Relaxed structures: amorphous As40Se35Te25

A learned potential made each cell by melting and quenching, and DFT then relaxed it at 0 K.

A cell of the glass, with its volume free (As40Se35Te25), relaxed in r2SCAN+rVV10:
100
Lattice="14.5108 0 0 0 14.5108 0 0 0 14.5108" pbc="T T T"
Se 5.294 1.269 0.111
As 8.592 1.431 0.146
Se 1.114 8.363 0.312
Se 4.731 4.707 0.481
As 6.629 10.215 0.496
As 12.748 6.768 0.719
Te 8.653 7.017 0.723
Se 10.946 1.319 0.804
As 9.763 11.326 0.769
Se 11.982 12.238 0.792
Te 10.644 5.15 1.064
Te 1.362 2.174 1.307
As 2.671 14.327 1.356
Se 8.013 3.161 1.742
As 5.588 2.914 1.883
As 2.358 7.232 2.015
Te 8.119 12.998 2.116
As 12.976 10.626 2.304
Se 0.979 12.846 2.288
Te 4.872 9.571 2.361
Se 11.254 8.977 2.488
Se 0.649 5.726 3.014
As 10.717 1.376 3.197
Se 12.541 3.006 3.29
As 8.174 7.565 3.251
Se 6.247 6.069 3.499
As 5.015 11.949 3.472
Se 1.814 8.976 3.594
Te 2.352 3.105 3.823
Se 11.918 13.914 3.834
As 0.639 14.419 4.088
As 11.339 10.744 4.168
As 7.359 11.513 4.193
As 9.407 5.619 4.26
Te 3.284 0.554 4.436
Te 11.88 6.275 4.879
As 0.687 7.256 4.913
Te 7.997 2.614 5.393
Te 13.477 2.777 5.631
As 5.623 3.58 5.741
Se 12.999 9.813 5.653
Te 3.755 11.401 5.695
Se 0.212 12.718 5.712
Se 7.38 13.365 5.715
As 6.159 6.06 5.921
Se 2.651 6.308 5.998
As 5.05 9.116 6.07
As 11.204 14.395 6.131
Se 8.483 6.325 6.428
As 11.685 8.136 6.768
Se 10.4 12.273 6.983
Te 11.352 3.874 7.139
As 13.419 14.018 7.298
As 3.124 8.188 7.456
Se 6.772 9.996 7.573
As 6.232 12.355 7.664
As 3.79 1.123 7.786
Te 7.644 1.442 7.977
Se 1.874 2.453 8.11
As 5.484 2.93 8.141
Te 13.931 7.9 8.152
As 12.433 11.9 8.28
As 0.127 5.34 8.481
As 4.017 6.249 8.745
Te 10.828 1.79 8.911
Se 1.128 11.616 8.867
Te 8.088 12.617 9.625
As 7.096 7.572 9.79
Se 1.959 5.898 9.978
Te 8.212 5.179 10.113
Te 10.208 9.652 10.054
Se 1.224 14.026 10.071
Te 4.268 14.279 10.094
As 13.35 2.474 10.159
As 1.728 9.853 10.3
Se 13.262 4.905 10.418
Te 11.972 13.235 10.527
Se 4.897 7.341 10.715
Te 6.915 0.356 10.808
Te 1.456 2.125 11.036
Se 3.741 10.951 11.139
Se 5.261 3.42 11.511
Te 7.908 9.17 11.705
As 13.876 7.695 11.763
As 11.267 11.138 11.961
Se 0.065 10.023 12.072
Se 12.517 1.896 12.337
As 0.435 13.31 12.33
As 7.179 4.587 12.448
Te 9.171 2.873 12.492
Te 9.197 12.496 12.981
Se 11.92 7.716 13.142
As 0.106 1.115 13.183
As 1.094 6.544 13.244
As 3.791 10.413 13.439
As 3.936 2.961 13.479
Se 2.579 13.484 13.54
Se 5.519 8.551 13.575
Se 5.508 12.051 13.928
Se 14.091 4.992 14.275

A cell of the glass, with its volume free (As40Se35Te25), relaxed in r2SCAN+rVV10:
100
Lattice="14.6297 0 0 0 14.6297 0 0 0 14.6297" pbc="T T T"
Se 0.401 12.08 0.204
As 6.136 14.014 0.612
Te 10.549 8.315 0.739
Se 11.292 11.82 0.798
As 9.795 1.287 0.89
Se 7.584 2.273 1.018
Se 13.684 8.626 0.995
Se 7.971 8.695 1.109
Te 12.909 3.869 1.331
As 4.522 7.029 1.709
Te 1.758 1.696 1.999
Te 3.509 9.527 2.047
Te 5.029 3.822 2.414
As 11.744 13.662 2.419
Se 8.313 5.362 2.59
As 10.736 10.269 2.552
Se 9.396 14.298 2.588
Se 5.129 0.013 2.73
As 13.174 10.307 2.902
Te 14.323 5.463 3.021
As 7.473 7.565 3.152
As 2.663 7.361 3.269
As 12.207 6.909 3.719
Te 0.395 0.076 3.766
Te 2.624 3.673 3.756
As 5.616 12.594 3.878
As 6.847 4.418 4.281
As 3.213 12.019 4.339
Se 11.889 12.414 4.402
Se 7.837 2.221 4.486
Te 11.97 2.154 4.529
Se 9.232 8.291 4.723
Se 13.494 8.703 4.689
Se 4.065 7.108 5.232
As 5.342 9.171 5.497
As 9.411 6.065 5.736
Te 2.272 14.07 5.654
Se 11.803 5.743 5.786
As 9.725 2.655 5.939
Te 6.201 13.973 6.038
As 3.532 10.678 6.377
As 12.193 0.451 6.499
Se 9.775 0.359 6.712
Se 9.099 11.717 7.004
Te 4.727 3.312 7.054
Se 1.344 8.102 7.061
Se 0.98 4.615 7.216
As 6.733 6.377 7.206
Te 11.055 9.769 7.186
Se 0.246 11.079 7.435
As 2.247 2.629 7.747
Se 6.041 8.631 7.759
Te 4.955 12.296 7.898
Se 12.658 2.339 8.012
Se 8.964 6.348 8.094
As 2.441 6.288 8.17
Te 12.71 7.62 8.646
As 13.225 12.428 8.555
As 5.348 5.091 8.923
Te 6.553 1.195 8.981
As 0.357 9.181 8.992
As 9.232 12.391 9.263
Te 0.368 14.202 9.4
As 10.743 10.422 9.641
Se 3.113 10.012 9.989
As 13.277 1.422 10.134
Se 2.412 2.796 10.163
Te 7.104 3.692 10.241
As 0.338 4.071 10.467
Se 12.9 11.037 10.548
Te 1.347 6.54 10.575
Te 7.341 10.977 10.565
Se 11.455 5.203 10.669
Te 5.051 7.999 10.745
As 9.74 8.512 10.88
As 11.645 14.299 10.863
Se 7.646 0.138 11.073
As 12.058 7.502 11.224
As 9.747 1.136 11.758
Te 7.373 6.523 11.823
As 2.53 10.493 12.247
Se 0.663 9.104 12.573
As 0.288 13.113 12.622
As 11.481 3.912 12.704
Te 9.051 10.328 12.662
As 3.839 13.873 12.724
Se 0.363 3.643 12.872
Se 12.766 14.196 13.017
Te 4.074 4.757 13.146
Te 4.573 8.843 13.344
Se 1.74 0.252 13.393
As 7.875 3.44 13.522
As 13.325 5.203 13.743
Se 9.463 14.358 13.698
Se 5.11 1.013 13.798
As 6.44 5.422 14.043
As 13.592 10.351 13.985
Se 9.768 4.854 14.122
As 3.045 6.85 14.331
Se 4.5 12.337 14.452

A cell of the glass, with its volume free (As40Se35Te25), relaxed in r2SCAN+rVV10:
100
Lattice="14.4648 0 0 0 14.4648 0 0 0 14.4648" pbc="T T T"
Te 12.114 1.988 0.46
Te 8.218 2.225 0.571
Se 13.791 8.374 0.571
Te 0.714 4.597 0.654
As 4.304 11.975 0.669
Se 9.845 6.066 1.035
Se 9.975 13.342 1.316
Te 4.359 1.068 1.535
Te 6.673 8.799 1.508
As 2.234 9.154 1.508
Te 5.999 5.621 1.593
As 2.677 13.575 1.758
As 12.692 10.125 1.886
As 11.895 6.482 2.224
As 13.014 0.254 2.263
As 6.591 3.158 2.44
Se 4.118 10.351 2.473
Se 0.705 1.168 2.746
As 9.109 11.496 2.663
As 0.443 3.612 3.101
Se 0.44 6.525 3.129
Te 8.024 6.64 3.18
As 2.637 7.326 3.225
Se 0.059 10.902 3.246
Se 11.466 8.623 3.339
Se 6.945 12.36 3.38
As 7.384 0.181 3.871
Se 2.723 3.533 3.917
Se 11.61 1.274 3.957
As 4.978 0.964 4.095
Te 8.405 3.816 4.129
Se 11.451 5.054 4.213
Te 10.717 11.985 4.701
Se 3.732 13.401 4.691
Se 2.518 8.892 5.058
As 0.145 9.255 5.059
Te 5.874 7.417 5.179
As 13.293 1.666 5.672
As 2.585 5.091 5.748
Se 14.275 13.936 5.871
As 2.14 0.296 6.023
Te 12.972 6.109 5.954
As 9.598 8.231 6.082
Se 7.875 14.384 6.25
Te 5.115 4.541 6.399
Se 7.386 10.652 6.494
As 0.393 11.131 6.698
Se 10.378 2.87 6.823
As 9.797 10.617 6.801
As 7.998 2.196 7.063
As 7.356 8.325 7.185
As 11.614 0.873 7.337
Te 4.648 1.944 7.55
Se 1.306 3.918 7.472
Te 11.056 6.892 7.826
Se 4.038 10.072 7.912
Se 12.916 10.668 7.957
Se 2.44 13.528 8.097
Se 1.043 7.847 8.156
As 4.573 12.402 8.296
As 1.706 10.166 8.565
As 3.225 3.648 8.956
Te 8.213 5.404 9.202
As 13.51 8.194 9.434
Te 8.376 1.308 9.529
Te 12.742 1.726 9.628
As 9.945 3.412 9.872
Se 10.73 12.856 10.111
As 5.909 4.596 10.18
Te 14.344 14.04 10.232
Se 1.883 2.294 10.515
Te 13.627 5.613 10.512
Te 9.593 9.753 10.66
Se 4.072 12.417 10.665
Se 3.108 6.614 10.892
As 5.24 0.055 11.045
Se 6.241 8.303 11.098
As 12.793 12.066 11.067
As 7.734 11.623 11.42
Te 0.417 9.313 11.645
As 8.431 7.613 11.696
As 6.516 2.863 11.821
As 5.245 6.272 11.962
As 9.358 13.394 12.043
As 3.351 1.415 12.194
Se 10.113 3.403 12.293
Te 11.824 6.496 12.392
As 1.697 7.114 12.793
As 12.645 8.972 12.997
Se 4.48 3.394 13.057
Se 6.201 13.9 13.061
As 8.041 4.166 13.305
Se 12.642 12.907 13.355
Te 0.007 2.355 13.553
Se 7.309 10.905 13.677
Se 2.457 11.218 13.774
As 10.469 11.985 13.811
Te 1.627 13.714 13.764
Se 3.477 8.066 14.12
Te 8.863 8.821 14.204

A cell of the glass, with its volume free (As40Se35Te25), relaxed in r2SCAN+rVV10:
100
Lattice="14.4593 0 0 0 14.4593 0 0 0 14.4593" pbc="T T T"
Te 5.85 8.167 0.022
Se 9.468 10.136 0.407
Se 12.661 8.426 0.938
Se 4.161 4.912 0.955
Te 13.013 12.047 0.986
Se 1.314 0.536 1.074
Te 10.386 4.911 1.182
As 2.425 6.602 1.494
As 0.05 9.891 1.491
Se 4.892 1.69 1.725
As 14.252 2.369 1.683
As 4.371 13.614 1.897
Se 6.746 13.141 1.998
Se 12.8 5.239 2.166
As 6.244 10.778 2.17
Se 12.315 1.217 2.517
Se 3.906 10.958 2.464
Se 8.657 1.951 2.646
Te 7.74 7.284 2.941
As 6.909 3.545 3.232
Se 1.555 5.202 3.293
Se 9.882 13.198 3.338
Te 13.795 13.763 3.601
As 3.888 1.953 3.861
As 12.114 6.752 3.924
As 11.729 10.443 3.942
As 8.645 5.096 4.152
Se 3.784 14.024 4.187
Te 3.703 8.196 4.255
Te 1.053 11.335 4.371
Se 14.285 7.718 4.479
Se 6.783 10.581 4.538
As 8.593 0.482 4.556
As 3.445 5.566 4.798
As 6.334 8.265 4.931
As 11.632 12.751 4.876
Se 5.914 2.649 5.196
As 13.606 9.865 5.45
Se 11.838 4.878 5.456
Se 10.325 1.548 5.821
Te 9.847 9.737 5.77
Te 0.339 2.135 6.022
Se 8.129 5.276 6.475
Se 2.591 1.365 6.946
As 10.365 6.147 6.886
Te 2.757 11.428 6.867
Te 2.138 5.258 7.105
Te 10.228 14.086 7.509
As 2.569 7.786 7.749
As 11.475 9.003 7.741
As 5.675 9.58 7.7
Te 14.032 13.595 7.707
As 2.14 13.709 8.112
Te 5.985 14.297 8.278
As 7.5 1.992 8.379
Te 13.337 2.403 8.409
Te 8.068 10.419 8.401
As 13.142 5.038 8.544
Te 4.998 7.163 8.541
Se 11.649 11.183 8.753
Se 10.743 5.014 8.978
As 14.022 11.257 8.959
As 9.465 8.295 9.112
Te 4.347 11.106 9.318
As 8.935 0.437 9.72
Se 6.31 3.372 9.96
Se 1.954 7.913 10.127
Se 14.111 7.846 10.453
As 4.287 2.163 10.672
Se 1.25 4.371 10.793
As 5.162 14.3 10.786
Te 10.795 1.926 10.865
As 13.606 5.458 10.946
Te 7.374 6.661 11.085
Se 10.458 8.957 11.222
Se 13.885 11.803 11.307
As 1.731 12.477 11.337
Se 1.465 0.408 11.583
Se 7.212 10.424 11.735
Se 10.21 12.466 11.77
As 9.12 4.916 12.014
Te 7.218 0.596 12.28
As 5.009 9.667 12.339
As 11.436 14.4 12.549
As 2.438 5.467 12.607
As 8.547 8.635 12.926
Se 4.507 2.246 13.095
As 5.648 5.884 13.143
Te 10.807 6.534 13.359
Se 4.622 11.79 13.391
As 8.447 12.966 13.408
As 14.454 0.207 13.493
Te 13.455 2.644 13.597
Te 1.473 9.479 13.71
As 2.246 11.956 13.741
As 11.659 10.154 14.022
As 2.672 3.486 14.074
Te 7.558 4.294 14.086
Se 0.707 6.039 14.241
Se 9.886 0.292 14.353

A cell of the glass, with its volume free (As40Se35Te25), relaxed in r2SCAN+rVV10:
100
Lattice="14.5579 0 0 0 14.5579 0 0 0 14.5579" pbc="T T T"
As 14.057 3.993 0
As 8.723 1.767 0.276
Se 2.947 2.204 0.418
Te 6.222 9.05 0.423
Te 14.11 13.999 0.503
Te 12.448 11.813 0.829
Se 10.171 0.005 1.025
As 4.843 0.85 0.994
Te 14.539 9.885 1.04
Se 5.55 4.654 1.327
As 11.655 1.787 1.776
Te 2.574 7.743 1.771
As 3.357 3.948 2.068
Se 8.901 4.955 2.207
Te 12.68 8.095 2.171
Se 14.002 4.127 2.438
As 4.468 9.519 2.389
Te 3.794 13.432 2.411
As 9.35 2.592 2.507
Te 0.219 0.034 3.171
Se 7.325 12.251 3.228
As 14.413 6.381 3.286
As 6.783 4.692 3.425
As 6.641 2.169 3.512
Se 9.481 9.649 3.462
As 12.196 0.411 3.763
Se 5.528 8.165 4.062
Te 1.772 9.2 4.06
Te 4.036 2.549 4.203
As 5.577 13.499 4.393
As 10.658 7.751 4.524
As 11.417 4.096 4.554
As 8.189 10.924 5.036
As 11.942 11.285 5.335
Se 4.269 11.674 5.317
Se 12.166 2.016 5.571
Te 13.122 5.827 5.572
Se 2.929 5.93 5.581
As 3.69 8.216 5.676
Te 7.73 1.43 5.789
Se 12.065 8.981 6.045
Se 9.611 4.471 6.136
As 8.958 6.806 6.186
Se 9.908 12.288 6.151
Te 1.183 14.45 6.289
Te 1.34 11.594 6.412
Te 0.903 3.069 6.655
As 5.385 1.924 6.909
Se 6.071 4.214 7.358
Se 6.697 9.592 7.438
As 4.912 11.248 7.597
Te 13.382 11.657 7.614
As 3.933 5.266 7.726
Se 0.672 8.085 7.66
As 2.943 2.924 8.284
Te 6.803 12.918 8.288
Te 10.15 7.649 8.358
Se 10.13 0.891 8.491
Te 13.564 3.088 8.662
As 13.488 0.463 9.062
Te 1.583 0.18 9.199
Te 5.494 0.573 9.189
As 1.311 6.275 9.199
Se 5.555 8.55 9.249
As 13.752 9.222 9.174
Te 10.427 11.408 9.6
As 8.373 6.238 9.698
As 9.409 13.771 10.072
Se 1.078 10.082 10.312
As 10.276 2.317 10.471
As 4.753 5.821 10.47
As 2.089 3.564 10.634
Te 13.675 6.181 10.676
As 7.404 8.22 10.795
Se 7.916 2.737 10.855
Se 2.748 7.201 10.91
Se 3.819 12.141 10.933
Se 13.069 0.728 11.458
Se 4.308 3.759 11.6
Se 9.775 5.939 11.621
Se 1.758 1.458 11.651
Te 0.008 11.945 11.722
As 10.728 0.309 11.899
As 5.588 10.979 12.035
As 11.302 11.526 12.137
Se 6.047 6.875 12.276
Te 11.636 8.887 12.436
As 8.358 4.268 12.664
As 2.378 12.843 12.749
As 9.035 10.711 12.893
As 14.492 7.041 13.023
As 4.199 9.322 13.261
Se 4.998 14.364 13.363
Se 10.312 3.182 13.624
Se 1.426 5.215 13.769
Se 8.254 12.761 13.777
Se 12.568 5.773 13.853
As 5.857 12.238 14.202
Se 2.89 11.117 14.367
Se 10.189 9.217 14.553

A cell of the glass, with its volume free (As40Se35Te25), relaxed in r2SCAN+rVV10:
100
Lattice="14.5504 0 0 0 14.5504 0 0 0 14.5504" pbc="T T T"
As 0.764 5.002 0.034
Se 12.335 6.892 0.249
As 0.715 8.784 0.19
Te 5.692 13.941 0.197
As 3.116 14.348 0.178
Te 0.024 12.691 0.319
As 4.426 4.651 0.769
Se 11.626 13.529 0.868
As 11.052 5.283 1.522
As 14.425 6.837 1.491
Te 3.008 8.652 1.51
As 2.259 3.78 1.635
Te 13.786 10.395 1.657
Se 12.647 1.89 1.932
As 3.665 11.3 2.036
Se 5.612 3.154 2.296
As 7.563 4.589 2.451
Te 7.944 8.602 2.629
Te 4.058 14.285 2.649
Se 8.024 0.567 2.662
As 12.996 4.161 2.67
Te 9.401 2.672 2.849
As 0.026 0.934 3.111
Se 10.579 11.614 3.443
Se 2.197 5.269 3.529
Te 10.527 7.952 3.598
Se 2.213 11.623 3.924
As 1.168 9.44 3.972
As 7.364 10.711 4.116
Se 13.686 13.487 4.158
As 11.304 13.8 4.304
As 4.732 8.328 4.587
As 2.272 3.239 4.865
As 7.822 0.704 5.1
Se -0.001 2.414 5.062
Te 9.609 5.735 5.059
Te 12.036 4.35 5.175
Se 6.704 2.893 5.334
As 9.524 10.489 5.311
Te 13.095 7.621 5.49
Se 5.912 13.808 5.46
Se 5.527 6.239 5.577
Se 2.608 8.342 5.706
Se 13.998 9.977 5.737
Se 5.908 9.955 5.928
As 4.434 1.099 6.107
Se 2.402 14.234 6.402
Se 11.425 13.301 6.665
Te 9.011 12.567 6.898
As 8.151 3.421 7.21
Te 2.344 4.141 7.286
Te 0.291 6.12 7.459
As 6.345 7.035 7.676
Se 2.612 10.929 7.895
Se 14.11 0.021 8.504
As 5.174 13.217 8.482
As 5.035 1.14 8.574
Te 7.697 1.151 8.552
Se 4.127 7.478 8.565
As 1.894 0.378 8.653
Te 6.341 4.575 8.667
Se 12.181 9.377 8.847
Te 10.927 6.166 8.968
As 1.256 9.29 9.059
As 13.216 4.82 9.228
As 13.927 10.877 9.676
Te 2.909 12.615 9.798
Te 10.651 0.487 10.034
Te 7.119 12.949 10.325
As 9.441 4.574 10.647
Se 6.058 9.645 10.629
Se 2.201 3.113 10.857
As 4.501 7.843 10.926
As 13.403 14.373 10.89
As 2.128 5.491 11.032
As 11.917 8.517 11.078
Se 7.732 6.168 11.27
Te 14.155 6.157 11.295
Te 2.287 9.226 11.445
Se 7.521 2.058 11.809
Te 13.078 2.216 11.777
Te 9.52 9.551 11.924
Se 13.394 10.317 11.953
Se 1.31 14.478 12.072
Se 5.332 12.981 12.17
As 9.618 0.967 12.409
Se 10.964 5.1 12.446
As 1.019 2.169 12.766
Te 6.058 10.303 13.115
Se 8.742 13.36 13.105
Se 4.732 3.264 13.341
Se 2.534 6.083 13.36
As 8.534 7.005 13.421
As 11.078 12.588 13.375
Se 6.33 7.779 14.033
As 6.818 2.39 14.122
Se 10.504 10.329 14.116
As 10.275 3.651 14.316
As 2.568 11.949 14.437
As 8.006 4.638 14.509
